Relaxed structures from a DFT study of atomic H adsorbed on bare monoclinic HfO2(-111)

They can include metastable forms and reference structures, such as a clean host or a free molecule. Learned potentials proposed many of the starting structures, and made any amorphous part.

A slab (HHf36O72, net moment 1 μB), relaxed in r2SCAN+rVV10 with the first 36 atoms held:
109
Lattice="11.8704 0 0 -4.9449 11.0328 0 0 0 26" pbc="T T F"
O 7.925 3.174 5
O 2.319 6.852 5
O -3.286 10.529 5
O 10.59 0.415 5.448
O 4.985 4.093 5.448
O -0.62 7.771 5.448
O 4.385 0.5 5.553
O -1.22 4.177 5.553
O 5.045 7.855 5.553
O 8.164 0.628 5.949
Hf 9.442 2.306 5.904
O 2.559 4.306 5.949
Hf 3.837 5.984 5.904
O -3.046 7.983 5.949
Hf -1.768 9.662 5.904
O 1.771 1.988 6.135
O 8.036 5.665 6.135
O 2.431 9.343 6.135
Hf 3.791 2.556 6.16
Hf -1.815 6.234 6.16
Hf 4.451 9.911 6.16
Hf 6.25 0.095 6.445
Hf 0.579 0.316 6.425
Hf 0.645 3.773 6.445
Hf 6.844 3.994 6.425
Hf 6.91 7.45 6.445
Hf 1.239 7.671 6.425
O 5.826 2.099 6.943
O 0.221 5.776 6.943
O 6.486 9.454 6.943
O -0.571 2.208 7.154
O 5.695 5.886 7.154
O 0.089 9.564 7.154
O 8.513 3.061 7.492
O 2.908 6.738 7.492
O -2.697 10.416 7.492
O 3.738 2.904 8.124
O -1.867 6.574 8.132
O 4.393 10.254 8.136
O 6.641 0.177 8.5
O 1.033 3.856 8.499
O 7.299 7.544 8.497
O 0.233 0.271 8.731
O 6.479 3.944 8.735
O 0.892 7.627 8.733
Hf 5.499 2.02 9.041
Hf -0.12 5.7 9.028
Hf 6.14 9.388 9.028
O 4.213 0.424 9.166
O -1.386 4.107 9.207
O 4.871 7.79 9.182
Hf -0.304 2.252 9.293
Hf 5.988 5.925 9.284
Hf 0.378 9.601 9.275
Hf 8.515 3.53 9.495
Hf 2.937 7.226 9.502
Hf -2.664 10.88 9.472
O 9.642 1.672 9.558
O 4.05 5.349 9.608
O -1.564 9.028 9.589
Hf 2.775 3.766 9.723
Hf -2.845 7.428 9.746
Hf 8.365 0.101 9.769
O 8.032 5.518 10.037
O 1.76 1.833 10.05
O 2.424 9.2 10.063
O 7.228 1.927 10.281
O 1.619 5.604 10.272
O -3.987 9.283 10.282
O 4.451 2.811 10.628
O -1.08 6.568 10.637
O 5.196 10.259 10.646
O -0.253 2.679 11.335
O 6.04 6.488 11.268
O 0.416 10.129 11.282
O 8.902 3.566 11.575
O 3.226 7.254 11.622
O -2.388 10.956 11.598
O 2.411 3.675 11.826
O -3.164 7.367 11.836
O 8.043 0.026 11.862
Hf 1.488 1.728 12.216
O 6.411 3.846 12.285
Hf 1.997 5.68 12.322
Hf 2.097 9.155 12.342
Hf -3.582 9.363 12.331
Hf 7.637 2.06 12.428
Hf 7.672 5.454 12.367
Hf 4.47 3.253 12.582
Hf -1.119 6.921 12.597
O 0.892 7.473 12.635
Hf 5.151 10.578 12.612
O 0.279 0.133 12.738
O 0.098 5.115 12.838
O 5.721 1.546 12.947
Hf -1.325 3.51 12.858
Hf 5.084 7.164 12.858
O 6.393 8.831 12.863
Hf -0.491 10.857 12.884
O 9.64 1.532 13.159
O 3.87 5.274 13.201
O -1.712 8.992 13.207
O 3.255 1.679 13.303
O -2.305 5.41 13.296
O 3.945 9.039 13.324
O 6.565 6.234 13.78
O 1.009 9.971 13.775
O 0.364 2.618 13.886
H 0.162 1.914 14.51

A slab (HHf36O72, net moment 1 μB), relaxed in r2SCAN+rVV10 with the first 36 atoms held:
109
Lattice="11.8704 0 0 -4.9449 11.0328 0 0 0 26" pbc="T T F"
O 7.925 3.174 5
O 2.319 6.852 5
O -3.286 10.529 5
O 10.59 0.415 5.448
O 4.985 4.093 5.448
O -0.62 7.771 5.448
O 4.385 0.5 5.553
O -1.22 4.177 5.553
O 5.045 7.855 5.553
O 8.164 0.628 5.949
Hf 9.442 2.306 5.904
O 2.559 4.306 5.949
Hf 3.837 5.984 5.904
O -3.046 7.983 5.949
Hf -1.768 9.662 5.904
O 1.771 1.988 6.135
O 8.036 5.665 6.135
O 2.431 9.343 6.135
Hf 3.791 2.556 6.16
Hf -1.815 6.234 6.16
Hf 4.451 9.911 6.16
Hf 6.25 0.095 6.445
Hf 0.579 0.316 6.425
Hf 0.645 3.773 6.445
Hf 6.844 3.994 6.425
Hf 6.91 7.45 6.445
Hf 1.239 7.671 6.425
O 5.826 2.099 6.943
O 0.221 5.776 6.943
O 6.486 9.454 6.943
O -0.571 2.208 7.154
O 5.695 5.886 7.154
O 0.089 9.564 7.154
O 8.513 3.061 7.492
O 2.908 6.738 7.492
O -2.697 10.416 7.492
O 3.738 2.905 8.123
O -1.866 6.575 8.132
O 4.394 10.256 8.134
O 6.641 0.178 8.5
O 1.033 3.856 8.499
O 7.3 7.544 8.497
O 0.232 0.271 8.732
O 6.478 3.945 8.735
O 0.892 7.627 8.732
Hf 5.499 2.02 9.039
Hf -0.12 5.701 9.028
Hf 6.14 9.388 9.028
O 4.212 0.424 9.16
O -1.386 4.106 9.205
O 4.871 7.789 9.174
Hf -0.304 2.252 9.296
Hf 5.987 5.926 9.284
Hf 0.378 9.602 9.275
Hf 8.516 3.532 9.495
Hf 2.938 7.229 9.5
Hf -2.662 10.88 9.474
O 9.644 1.671 9.561
O 4.05 5.349 9.611
O -1.562 9.026 9.592
Hf 2.774 3.768 9.72
Hf -2.844 7.426 9.746
Hf 8.365 0.101 9.767
O 8.03 5.519 10.035
O 1.758 1.832 10.05
O 2.423 9.201 10.059
O 7.229 1.93 10.279
O 1.617 5.607 10.27
O -3.983 9.282 10.279
O 4.448 2.808 10.626
O -1.08 6.558 10.644
O 5.184 10.246 10.644
O -0.255 2.686 11.343
O 6.043 6.499 11.267
O 0.421 10.142 11.279
O 8.903 3.575 11.574
O 3.235 7.258 11.618
O -2.367 10.955 11.601
O 2.413 3.684 11.821
O -3.165 7.368 11.835
O 8.04 0.03 11.86
Hf 1.487 1.722 12.214
O 6.408 3.851 12.277
Hf 2 5.689 12.315
Hf 2.102 9.162 12.338
Hf -3.582 9.364 12.326
Hf 7.638 2.066 12.421
Hf 7.674 5.456 12.363
O 0.265 0.135 12.646
Hf 4.47 3.26 12.575
Hf -1.116 6.93 12.602
O 0.891 7.485 12.602
Hf 5.152 10.588 12.609
O 5.716 1.552 12.943
Hf -1.325 3.507 12.869
O 0.118 5.134 12.914
Hf 5.09 7.174 12.86
O 6.4 8.838 12.883
Hf -0.487 10.863 12.882
O 9.636 1.542 13.133
O 3.861 5.279 13.21
O -1.71 8.988 13.206
O 3.247 1.699 13.314
O -2.3 5.406 13.288
O 3.948 9.043 13.321
O 6.565 6.232 13.778
O 1.009 9.97 13.773
O 0.375 2.585 13.878
H 0.879 3.096 14.516
